Relaxed structures from a DFT study of an O vacancy near the interface of SiO2 on the polar faces of 4H-SiC

They can include metastable forms and reference structures, such as a clean host or a free molecule. Learned potentials proposed many of the starting structures, and made any amorphous part.

A periodic cell (C91H8O62Si120, charge +2), relaxed in r2SCAN:
281
Lattice="11.0972 0 0 -0.4268 11.089 0 -0.8096 0.6209 25.9901" pbc="T T T"
C 4.062 4.62 0.512
C 4.929 1.62 0.637
C 3.166 7.611 0.615
C 10.846 0.105 0.75
C 7.958 1.026 0.728
C 0.969 5.291 0.719
C 6.156 6.85 0.69
C 8.275 9.016 0.691
C 2.312 10.549 0.744
C 1.885 2.373 0.753
C 10.011 3.045 0.775
C 7.032 3.879 0.768
C 9.177 6.057 0.815
C 0.18 8.279 0.789
C 5.299 9.803 0.776
Si 3.624 2.882 1.24
Si 2.751 5.842 1.171
Si 6.596 2.163 1.341
Si 5.743 5.119 1.299
Si 4.875 8.073 1.329
Si 1.892 8.807 1.337
Si 7.03 10.308 1.269
Si 1.457 0.652 1.375
Si 0.605 3.569 1.381
Si 8.733 4.309 1.393
Si -0.228 6.576 1.431
Si 7.851 7.311 1.353
Si 9.981 9.489 1.371
Si 4.03 11.028 1.358
Si 9.628 1.356 1.492
C 2.752 5.833 3.118
C 6.596 2.14 3.226
C 3.622 2.887 3.159
C 5.732 5.102 3.192
C 7.876 7.31 3.23
C 4.879 8.061 3.21
C 1.906 8.795 3.222
C 10.001 9.513 3.249
C 7.035 10.301 3.185
C 4.034 11.026 3.233
C 1.469 0.659 3.251
C 9.603 1.379 3.323
C 0.62 3.601 3.255
C 8.737 4.346 3.26
C -0.221 6.563 3.281
Si 5.313 3.376 3.839
Si 2.343 4.116 3.817
Si 4.451 6.331 3.821
Si 1.498 7.063 3.846
Si 6.592 8.562 3.834
Si 6.172 0.419 3.855
Si 3.186 1.168 3.853
Si 0.212 1.887 3.916
Si 8.3 2.623 3.887
Si 10.447 4.835 3.889
Si 7.441 5.586 3.854
Si 9.583 7.796 3.884
Si 3.608 9.296 3.859
Si 0.621 10.017 3.875
Si 8.728 10.742 3.894
C 6.175 0.41 5.748
C 5.319 3.373 5.739
C 2.348 4.118 5.729
C 7.448 5.588 5.745
C 4.459 6.335 5.725
C 1.498 7.066 5.743
C 6.595 8.558 5.733
C 3.189 1.165 5.755
C 0.206 1.89 5.79
C 8.302 2.624 5.767
C 10.448 4.843 5.767
C 9.59 7.8 5.767
C 3.612 9.295 5.754
C 0.626 10.022 5.769
C 8.73 10.748 5.775
Si 1.487 0.661 6.399
Si 9.585 1.389 6.384
Si 6.592 2.13 6.373
Si 3.618 2.885 6.381
Si 0.646 3.622 6.377
Si 8.734 4.354 6.372
Si 5.736 5.104 6.358
Si 2.768 5.837 6.378
Si -0.211 6.572 6.369
Si 7.87 7.321 6.361
Si 4.89 8.06 6.368
Si 1.913 8.791 6.385
Si 10.016 9.525 6.396
Si 7.021 10.271 6.391
Si 4.042 11.018 6.384
C 5.737 5.107 8.245
C -0.204 6.578 8.249
C 7.871 7.329 8.241
C 1.488 0.666 8.291
C 9.587 1.389 8.261
C 6.591 2.124 8.259
C 3.622 2.881 8.285
C 0.654 3.625 8.259
C 8.742 4.354 8.255
C 2.768 5.837 8.281
C 4.895 8.06 8.267
C 1.915 8.793 8.28
C 10.019 9.531 8.283
C 7.023 10.277 8.286
C 4.042 11.016 8.284
Si 7.003 3.855 8.837
Si 9.172 6.113 8.829
Si 7.884 0.915 8.912
Si 4.894 1.647 8.931
Si 1.918 2.397 8.92
Si 10.053 3.105 8.854
Si 4.044 4.605 8.914
Si 1.061 5.343 8.909
Si 6.174 6.828 8.887
Si 3.197 7.562 8.913
Si 0.206 8.298 8.901
Si 8.304 9.044 8.904
Si 5.318 9.782 8.916
Si 2.34 10.519 8.913
Si -0.654 11.262 8.906
C 10.073 3.098 10.725
C 7 3.847 10.695
C 9.174 6.122 10.684
C 7.891 0.922 10.829
C 1.919 2.405 10.833
C 4.052 4.606 10.83
C 1.063 5.343 10.829
C 6.178 6.828 10.794
C 3.203 7.565 10.828
C 0.203 8.295 10.798
C 8.303 9.046 10.807
C 5.321 9.786 10.826
C 2.336 10.521 10.809
C -0.656 11.27 10.803
C 4.895 1.647 10.865
Si 8.748 4.356 11.103
Si 1.481 0.671 11.412
Si 9.603 1.425 11.445
Si 6.62 2.161 11.446
Si 5.788 5.09 11.39
Si -0.247 6.564 11.404
Si 7.894 7.301 11.396
Si 1.906 8.796 11.421
Si 10.022 9.541 11.401
Si 7.029 10.283 11.444
Si 3.613 2.891 11.483
Si 0.631 3.624 11.468
Si 2.775 5.839 11.45
Si 4.914 8.065 11.453
Si 4.031 10.998 11.472
C 8.763 4.341 12.831
C 1.483 0.673 13.279
C 5.832 5.077 13.294
C -0.272 6.538 13.319
C 7.913 7.274 13.309
C 1.889 8.79 13.309
C 10.022 9.559 13.279
C 7.027 10.29 13.347
C 9.604 1.457 13.423
C 6.638 2.178 13.398
C 3.601 2.9 13.443
C 2.799 5.852 13.371
C 4.933 8.067 13.403
C 4.027 10.982 13.403
C 0.616 3.636 13.475
Si 7.671 5.439 13.806
Si 8.386 2.872 13.875
Si 5.343 3.394 13.935
Si 10.229 4.791 13.855
Si 4.56 6.318 13.884
Si 1.435 7.066 13.905
Si 9.607 7.821 13.871
Si 0.623 10.039 13.892
Si 8.742 10.791 13.928
Si 6.168 0.435 13.973
Si 3.167 1.137 13.966
Si 0.235 1.875 14.002
Si 6.673 8.537 13.975
Si 3.569 9.226 14.02
Si 2.334 4.179 14.065
C 8.795 4.373 15.143
H 1.296 7.098 15.361
O 4.76 6.205 15.54
O 9.54 7.971 15.513
O 0.674 10.198 15.547
O 5.988 0.481 15.6
O 2.944 1.034 15.609
O 5.367 3.596 15.602
O 6.99 8.598 15.622
O 8.744 10.563 15.572
O 0.399 1.651 15.676
O 3.353 8.974 15.657
O 2.391 4.413 15.772
Si 8.493 9.053 16.132
Si 1.51 0.542 16.216
H 8.837 4.39 16.227
Si 5.409 4.996 16.364
H 10.271 1.925 17.022
O 6.812 5.302 17.045
Si 6.105 0.844 17.145
Si 2.606 5.202 17.148
Si 3.12 8.298 17.107
O 2.487 6.786 17.151
O 7.361 1.853 17.308
O 4.287 4.95 17.68
O 8.737 9.06 17.716
O 4.806 1.635 17.767
O 4.588 8.166 17.778
O 1.172 11.499 17.828
O 9.964 2.053 17.934
O 5.88 10.543 17.953
O 2.146 9.138 18.091
Si 8.458 2.295 18.395
O 1.768 4.579 18.389
Si 7.589 5.304 18.475
O 8.621 6.525 18.578
Si 5.485 9.157 18.681
O 8.273 3.885 18.774
Si 8.323 8.091 18.928
Si 1.437 10.326 18.934
Si 4.366 2.119 19.238
O 6.759 8.326 19.166
O 2.762 2.372 19.359
Si 4.883 5.085 19.359
O 6.367 5.638 19.5
O 0.008 9.994 19.601
O 8.132 1.419 19.725
O 4.996 3.534 19.711
Si 1.826 3.622 19.69
H 3.917 5.958 19.993
O 4.643 9.471 20.007
O 0.338 3.07 20.154
O 2.376 10.69 20.231
O 4.915 1.062 20.292
O 9.114 8.465 20.265
Si 3.929 10.698 20.738
Si 10.094 9.623 20.799
O 2.343 4.441 21.002
Si 8.545 1.023 21.218
O 9.21 10.92 21.256
Si -0.385 3.171 21.558
O 9.387 2.392 21.731
O 0.971 6.572 21.746
O -0.197 8.987 22.046
O 7.246 0.813 22.135
Si 1.617 5.188 22.254
O 4.414 10.614 22.271
O 0.32 4.132 22.583
Si 0.181 7.598 22.764
Si 5.546 11.461 23.088
O 9.942 6.767 23.188
O 2.485 5.453 23.556
O 5.201 1.563 23.81
O 1.174 7.865 24.002
O 8.835 4.442 24.074
O 4.1 3.686 24.208
O 2.612 1.569 24.341
O 9.778 2.04 24.29
O 5.053 5.985 24.289
O 3.936 8.183 24.254
O 6.673 8.235 24.26
O 2.346 10.094 24.311
O 8.685 10.39 24.307
O 6.136 10.627 24.309
O -0.014 11.25 24.301
Si 9.563 5.868 24.485
Si 3.683 5.152 24.648
Si 4.062 2.193 24.754
Si 5.317 7.505 24.818
Si 2.442 8.547 24.764
Si 7.31 9.655 24.837
Si 1.484 11.307 24.9
Si 9.622 11.623 24.887
Si 8.795 3.114 25.051
O 7.46 2.111 25.31
O -0.107 5.672 25.27
O 8.513 6.744 25.349
H 0.998 3.004 25.648
H 6.26 4.493 25.663
H -0.651 8.854 25.683
H 4.454 10.432 25.674

A periodic cell (C91H8O62Si120, charge +1, net moment 1 μB), relaxed in r2SCAN:
281
Lattice="11.0972 0 0 -0.4268 11.089 0 -0.8096 0.6209 25.9901" pbc="T T T"
C 4.054 4.62 0.505
C 4.925 1.62 0.642
C 3.161 7.61 0.615
C 7.954 1.024 0.731
C 0.962 5.289 0.718
C 6.151 6.848 0.691
C 8.269 9.013 0.693
C 2.31 10.547 0.75
C 10.841 0.102 0.757
C 1.88 2.37 0.754
C 10.006 3.039 0.782
C 7.027 3.877 0.769
C 9.175 6.056 0.813
C 0.176 8.277 0.793
C 5.295 9.802 0.777
Si 3.619 2.884 1.232
Si 2.745 5.839 1.163
Si 6.591 2.162 1.34
Si 5.734 5.116 1.29
Si 7.846 7.309 1.348
Si 4.869 8.071 1.324
Si 1.889 8.805 1.334
Si 7.026 10.307 1.266
Si 1.453 0.65 1.373
Si 0.599 3.567 1.377
Si 8.731 4.306 1.386
Si -0.232 6.574 1.429
Si 9.976 9.487 1.37
Si 4.026 11.029 1.357
Si 9.625 1.353 1.492
C 2.747 5.832 3.119
C 6.593 2.141 3.229
C 3.618 2.887 3.159
C 5.727 5.101 3.19
C 7.872 7.309 3.23
C 4.875 8.06 3.209
C 1.902 8.794 3.224
C 7.031 10.3 3.186
C 4.032 11.025 3.236
C 1.465 0.658 3.253
C 9.599 1.378 3.326
C 0.616 3.599 3.256
C 8.733 4.347 3.259
C -0.224 6.562 3.283
C 9.997 9.511 3.252
Si 5.309 3.376 3.837
Si 2.339 4.116 3.815
Si 4.446 6.33 3.817
Si 1.495 7.062 3.845
Si 6.588 8.561 3.831
Si 6.169 0.419 3.854
Si 3.182 1.168 3.851
Si 0.209 1.886 3.915
Si 8.297 2.623 3.885
Si 10.443 4.835 3.886
Si 7.437 5.585 3.85
Si 9.58 7.795 3.883
Si 3.604 9.296 3.858
Si 0.617 10.016 3.873
Si 8.724 10.741 3.893
C 6.172 0.41 5.75
C 5.315 3.374 5.74
C 2.345 4.118 5.73
C 7.445 5.588 5.745
C 4.456 6.335 5.725
C 1.495 7.066 5.744
C 6.591 8.558 5.733
C 3.186 1.165 5.755
C 0.203 1.89 5.791
C 8.299 2.625 5.768
C 10.445 4.843 5.767
C 9.587 7.8 5.768
C 3.609 9.296 5.755
C 0.623 10.022 5.77
C 8.727 10.748 5.776
Si 1.484 0.662 6.398
Si 9.582 1.39 6.383
Si 6.589 2.131 6.373
Si 3.615 2.886 6.381
Si 0.643 3.622 6.376
Si 8.731 4.355 6.371
Si 5.733 5.104 6.357
Si 2.765 5.837 6.377
Si -0.213 6.572 6.368
Si 7.867 7.321 6.36
Si 4.887 8.06 6.366
Si 1.91 8.791 6.384
Si 10.013 9.525 6.395
Si 7.018 10.271 6.39
Si 4.039 11.019 6.384
C 5.734 5.109 8.245
C -0.206 6.579 8.249
C 7.868 7.33 8.24
C 1.485 0.667 8.291
C 9.585 1.391 8.261
C 6.589 2.125 8.259
C 3.62 2.883 8.285
C 0.652 3.626 8.259
C 8.739 4.355 8.254
C 2.766 5.838 8.281
C 4.893 8.061 8.267
C 1.913 8.794 8.28
C 10.017 9.532 8.284
C 7.021 10.278 8.286
C 4.04 11.018 8.284
Si 7.001 3.856 8.837
Si 9.17 6.114 8.829
Si 7.882 0.916 8.913
Si 4.891 1.649 8.932
Si 1.916 2.398 8.921
Si 10.051 3.106 8.854
Si 4.042 4.606 8.915
Si 1.059 5.344 8.91
Si 6.172 6.829 8.888
Si 3.195 7.564 8.914
Si 0.204 8.299 8.901
Si 8.302 9.045 8.904
Si 5.316 9.783 8.917
Si 2.338 10.52 8.914
Si -0.657 11.263 8.906
C 10.072 3.1 10.724
C 6.998 3.849 10.694
C 9.172 6.124 10.683
C 7.89 0.925 10.828
C 1.917 2.407 10.833
C 4.051 4.608 10.83
C 1.061 5.345 10.829
C 6.177 6.83 10.793
C 3.202 7.567 10.828
C 0.202 8.297 10.798
C 8.302 9.048 10.807
C 5.319 9.788 10.825
C 2.335 10.523 10.808
C -0.658 11.272 10.802
C 4.893 1.649 10.866
Si 8.747 4.358 11.104
Si 1.48 0.673 11.412
Si 9.602 1.427 11.447
Si 6.618 2.164 11.449
Si 5.786 5.092 11.392
Si -0.249 6.566 11.405
Si 7.892 7.302 11.398
Si 1.905 8.798 11.424
Si 10.021 9.543 11.401
Si 7.027 10.285 11.445
Si 3.612 2.894 11.487
Si 0.63 3.627 11.471
Si 2.773 5.841 11.453
Si 4.912 8.067 11.456
Si 4.03 11 11.476
C 8.762 4.343 12.83
C 1.483 0.676 13.275
C 5.831 5.08 13.291
C -0.274 6.541 13.318
C 7.912 7.276 13.307
C 1.888 8.794 13.309
C 10.022 9.561 13.276
C 7.027 10.293 13.345
C 9.603 1.46 13.422
C 6.636 2.182 13.397
C 3.6 2.903 13.443
C 2.798 5.856 13.369
C 4.932 8.07 13.403
C 4.027 10.985 13.404
C 0.616 3.64 13.474
Si 7.67 5.44 13.809
Si 8.385 2.875 13.877
Si 5.341 3.399 13.94
Si 10.228 4.792 13.856
Si 4.559 6.32 13.888
Si 1.434 7.069 13.907
Si 9.606 7.824 13.872
Si 0.623 10.044 13.894
Si 8.741 10.793 13.928
Si 6.168 0.438 13.979
Si 3.166 1.14 13.969
Si 0.237 1.877 14.004
Si 6.673 8.54 13.976
Si 3.568 9.229 14.028
Si 2.334 4.185 14.076
C 8.794 4.375 15.143
H 1.291 7.1 15.362
O 4.761 6.21 15.536
O 9.538 7.976 15.51
O 0.671 10.206 15.544
O 5.992 0.486 15.6
O 2.942 1.035 15.607
O 5.36 3.606 15.601
O 6.991 8.601 15.618
O 8.744 10.564 15.568
O 0.404 1.656 15.669
O 3.353 8.977 15.66
O 2.393 4.425 15.77
Si 8.492 9.057 16.139
Si 1.509 0.547 16.226
H 8.832 4.386 16.226
Si 5.397 5.002 16.378
H 10.25 1.929 17.032
O 6.807 5.315 17.032
O 2.493 6.792 17.135
Si 3.122 8.302 17.118
Si 6.129 0.849 17.151
Si 2.592 5.203 17.166
O 7.396 1.839 17.294
O 4.281 4.954 17.685
O 8.737 9.066 17.716
O 4.834 1.643 17.762
O 4.592 8.173 17.781
O 1.173 11.498 17.829
O 5.892 10.536 17.938
O 9.969 2.014 17.953
O 2.145 9.146 18.092
Si 8.467 2.286 18.422
O 1.745 4.591 18.381
Si 7.592 5.305 18.466
O 8.619 6.532 18.542
O 8.263 3.884 18.732
Si 5.494 9.163 18.687
Si 8.331 8.087 18.93
Si 1.433 10.331 18.948
Si 4.375 2.141 19.228
O 6.768 8.334 19.171
O 2.789 2.421 19.306
Si 4.892 5.087 19.376
O 6.372 5.659 19.487
O 0.005 9.995 19.604
O 8.101 1.412 19.732
O 5.049 3.536 19.701
Si 1.785 3.622 19.702
H 3.928 5.963 20.008
O 4.648 9.486 20.005
O 0.351 3.068 20.164
O 2.38 10.691 20.234
O 4.909 1.075 20.284
O 9.139 8.44 20.257
Si 3.933 10.715 20.736
Si 10.085 9.628 20.805
O 2.371 4.467 20.979
Si 8.583 1.084 21.238
O 9.162 10.887 21.245
O 9.428 2.398 21.704
Si -0.076 2.738 21.738
O 0.975 6.567 21.754
O -0.197 8.987 22.047
O 7.26 0.838 22.149
Si 1.568 5.134 22.243
O 4.425 10.63 22.268
O 0.345 4.094 22.586
Si 0.183 7.586 22.748
Si 5.566 11.477 23.078
O 9.933 6.786 23.199
O 2.486 5.46 23.532
O 5.204 1.557 23.825
O 1.159 7.871 24.01
O 8.796 4.456 24.108
O 4.106 3.686 24.219
O 9.775 2.039 24.312
O 5.05 5.982 24.294
O 3.932 8.183 24.259
O 6.669 8.23 24.266
O 2.353 10.095 24.319
O 8.682 10.386 24.318
O 6.132 10.624 24.308
O -0.019 11.227 24.327
O 2.61 1.569 24.358
Si 9.563 5.868 24.474
Si 3.662 5.156 24.617
Si 4.062 2.192 24.753
Si 5.31 7.501 24.814
Si 2.432 8.543 24.756
Si 7.304 9.655 24.833
Si 1.483 11.305 24.899
Si 9.618 11.622 24.889
Si 8.787 3.117 25.048
O 7.451 2.113 25.319
O -0.113 5.658 25.276
O 8.533 6.766 25.354
H 0.99 3.004 25.648
H 6.251 4.488 25.664
H -0.654 8.85 25.688
H 4.451 10.434 25.675

A periodic cell (C91H8O62Si120), relaxed in r2SCAN:
281
Lattice="11.0972 0 0 -0.4268 11.089 0 -0.8096 0.6209 25.9901" pbc="T T T"
C 4.051 4.617 0.502
C 3.16 7.606 0.616
C 7.953 1.022 0.735
C 4.925 1.619 0.653
C 0.961 5.284 0.719
C 6.149 6.845 0.694
C 8.267 9.009 0.696
C 10.839 0.095 0.766
C 1.878 2.365 0.755
C 10.004 3.033 0.787
C 7.026 3.873 0.773
C 9.176 6.052 0.811
C 0.176 8.273 0.799
C 5.295 9.8 0.782
C 2.313 10.543 0.758
Si 3.618 2.883 1.228
Si 2.745 5.835 1.158
Si 6.589 2.159 1.343
Si 5.729 5.112 1.283
Si 7.846 7.304 1.344
Si 4.867 8.068 1.321
Si 1.89 8.803 1.333
Si 7.026 10.304 1.263
Si 1.452 0.644 1.37
Si 0.597 3.562 1.374
Si 8.732 4.302 1.381
Si -0.232 6.57 1.427
Si 9.975 9.483 1.37
Si 4.025 11.027 1.358
Si 9.626 1.348 1.491
C 2.747 5.83 3.121
C 6.593 2.139 3.234
C 3.617 2.886 3.161
C 5.726 5.099 3.191
C 7.872 7.306 3.231
C 4.875 8.058 3.211
C 1.903 8.791 3.228
C 7.031 10.299 3.189
C 4.032 11.023 3.241
C 1.466 0.656 3.257
C 9.599 1.375 3.33
C 0.616 3.597 3.258
C 8.733 4.345 3.259
C -0.223 6.559 3.285
C 9.997 9.507 3.256
Si 3.182 1.167 3.85
Si 5.308 3.375 3.835
Si 2.339 4.114 3.813
Si 7.436 5.582 3.848
Si 4.446 6.328 3.815
Si 1.496 7.06 3.844
Si 6.589 8.559 3.828
Si 6.17 0.417 3.854
Si 0.209 1.884 3.913
Si 8.297 2.622 3.884
Si 10.444 4.832 3.884
Si 9.58 7.791 3.881
Si 3.605 9.294 3.857
Si 0.617 10.014 3.872
Si 8.725 10.739 3.892
C 5.316 3.373 5.742
C 2.346 4.118 5.732
C 7.445 5.588 5.745
C 4.457 6.335 5.726
C 1.496 7.065 5.745
C 6.592 8.557 5.734
C 6.173 0.409 5.752
C 3.187 1.165 5.757
C 0.204 1.889 5.793
C 8.301 2.625 5.77
C 10.446 4.842 5.768
C 9.587 7.798 5.769
C 3.61 9.295 5.757
C 0.624 10.021 5.772
C 8.727 10.747 5.778
Si 1.485 0.661 6.397
Si 9.583 1.389 6.383
Si 6.59 2.131 6.372
Si 3.616 2.886 6.38
Si 0.644 3.622 6.375
Si 8.732 4.354 6.37
Si 5.733 5.104 6.356
Si 2.766 5.837 6.377
Si -0.212 6.571 6.367
Si 7.868 7.32 6.359
Si 4.888 8.059 6.366
Si 1.911 8.79 6.384
Si 10.014 9.524 6.394
Si 7.019 10.271 6.39
Si 4.04 11.019 6.383
C 5.736 5.109 8.245
C -0.204 6.58 8.249
C 7.87 7.331 8.24
C 1.487 0.667 8.292
C 9.586 1.391 8.261
C 6.59 2.126 8.26
C 3.621 2.883 8.286
C 0.654 3.627 8.259
C 8.741 4.356 8.254
C 2.767 5.839 8.282
C 4.894 8.062 8.267
C 1.914 8.795 8.28
C 10.018 9.532 8.284
C 7.023 10.278 8.287
C 4.042 11.018 8.285
Si 7.003 3.857 8.837
Si 9.171 6.115 8.829
Si 7.883 0.917 8.913
Si 4.893 1.65 8.933
Si 1.917 2.399 8.921
Si 10.053 3.107 8.854
Si 4.044 4.607 8.915
Si 1.061 5.345 8.91
Si 6.173 6.83 8.888
Si 3.196 7.565 8.915
Si 0.206 8.3 8.902
Si 8.303 9.045 8.905
Si 5.317 9.784 8.917
Si 2.34 10.521 8.914
Si -0.655 11.264 8.906
C 10.074 3.102 10.724
C 7.001 3.85 10.693
C 9.174 6.126 10.682
C 7.892 0.927 10.829
C 1.919 2.41 10.832
C 4.053 4.61 10.829
C 1.064 5.348 10.829
C 6.179 6.832 10.792
C 3.204 7.57 10.827
C 0.205 8.299 10.797
C 8.304 9.05 10.807
C 5.321 9.791 10.825
C 2.338 10.525 10.808
C -0.656 11.274 10.801
C 4.896 1.651 10.865
Si 8.749 4.36 11.103
Si 1.482 0.676 11.412
Si 9.604 1.429 11.449
Si 5.789 5.094 11.392
Si -0.246 6.569 11.406
Si 7.894 7.304 11.399
Si 1.908 8.801 11.426
Si 10.023 9.546 11.402
Si 7.029 10.288 11.448
Si 6.62 2.166 11.452
Si 3.614 2.896 11.489
Si 0.633 3.63 11.473
Si 2.777 5.844 11.454
Si 4.915 8.07 11.458
Si 4.033 11.003 11.478
C 8.766 4.346 12.829
C 1.486 0.68 13.271
C 5.835 5.082 13.287
C -0.271 6.544 13.315
C 7.914 7.278 13.306
C 1.892 8.799 13.309
C 10.025 9.565 13.274
C 7.029 10.297 13.345
C 9.607 1.463 13.421
C 6.639 2.186 13.397
C 3.602 2.906 13.44
C 2.803 5.861 13.366
C 4.935 8.075 13.4
C 4.03 10.99 13.403
C 0.621 3.644 13.471
Si 7.673 5.441 13.809
Si 8.388 2.878 13.879
Si 5.343 3.404 13.943
Si 10.231 4.795 13.855
Si 4.566 6.324 13.889
Si 1.437 7.073 13.907
Si 9.608 7.828 13.873
Si 0.626 10.05 13.895
Si 8.744 10.795 13.93
Si 6.17 0.444 13.988
Si 3.167 1.143 13.972
Si 0.242 1.881 14.005
Si 6.676 8.543 13.977
Si 3.573 9.235 14.031
Si 2.339 4.191 14.08
C 8.799 4.376 15.141
H 1.288 7.106 15.359
O 4.781 6.216 15.53
O 9.54 7.98 15.507
O 0.669 10.215 15.54
O 5.995 0.499 15.604
O 2.941 1.036 15.604
O 5.355 3.612 15.597
O 6.994 8.603 15.615
O 8.747 10.563 15.565
O 0.413 1.666 15.664
O 3.365 8.996 15.658
O 2.406 4.438 15.76
Si 8.494 9.059 16.145
Si 1.509 0.553 16.236
H 8.834 4.386 16.223
Si 5.4 5.005 16.385
H 10.238 1.951 17.05
O 6.816 5.308 17.022
O 2.516 6.809 17.096
Si 3.131 8.32 17.122
Si 6.125 0.859 17.165
Si 2.598 5.219 17.166
O 7.377 1.862 17.307
O 4.287 4.969 17.681
O 8.74 9.066 17.717
O 4.813 1.625 17.765
O 4.599 8.195 17.786
O 1.173 11.495 17.83
O 5.912 10.536 17.927
O 9.939 1.89 17.964
O 2.136 9.152 18.081
O 1.739 4.635 18.363
Si 8.465 2.266 18.451
Si 7.608 5.291 18.458
O 8.621 6.53 18.508
O 8.302 3.881 18.694
Si 5.511 9.176 18.697
Si 8.345 8.076 18.932
Si 1.419 10.33 18.959
Si 4.334 2.153 19.223
O 6.78 8.333 19.172
O 2.764 2.467 19.255
Si 4.899 5.084 19.386
O 6.39 5.642 19.48
O -0.009 9.983 19.596
O 5.056 3.531 19.684
Si 1.729 3.652 19.7
O 8.06 1.417 19.754
H 3.954 5.98 20.014
O 4.671 9.511 20.011
O 0.283 3.181 20.117
O 9.175 8.392 20.247
O 2.379 10.66 20.234
O 4.865 1.095 20.291
Si 3.924 10.726 20.743
Si 10.074 9.623 20.809
O 2.388 4.495 20.951
O 9.071 10.815 21.218
Si 8.608 1.106 21.257
O 9.497 2.353 21.707
Si 0.12 2.501 21.749
O 0.985 6.563 21.759
O -0.198 8.984 22.048
O 7.261 0.853 22.168
Si 1.534 5.087 22.231
O 4.425 10.635 22.272
O 0.356 4.055 22.581
Si 0.189 7.577 22.736
Si 5.574 11.48 23.076
O 9.931 6.794 23.205
O 2.494 5.462 23.513
O 5.203 1.541 23.848
O 1.15 7.877 24.017
O 8.775 4.459 24.125
O 4.122 3.682 24.236
O 9.771 2.027 24.339
O 5.054 5.975 24.301
O 3.933 8.176 24.264
O 6.673 8.217 24.275
O 2.371 10.095 24.332
O 8.677 10.378 24.326
O 6.122 10.611 24.312
O 2.607 1.569 24.391
O -0.023 11.173 24.372
Si 9.574 5.857 24.463
Si 3.65 5.153 24.593
Si 2.429 8.538 24.749
Si 4.06 2.187 24.758
Si 5.309 7.493 24.813
Si 7.3 9.649 24.83
Si 1.484 11.299 24.899
Si 9.618 11.612 24.888
Si 8.785 3.111 25.043
O 7.438 2.119 25.328
O -0.108 5.642 25.282
O 8.556 6.769 25.358
H 0.988 3 25.649
H 6.246 4.481 25.668
H -0.653 8.848 25.693
H 4.45 10.434 25.68
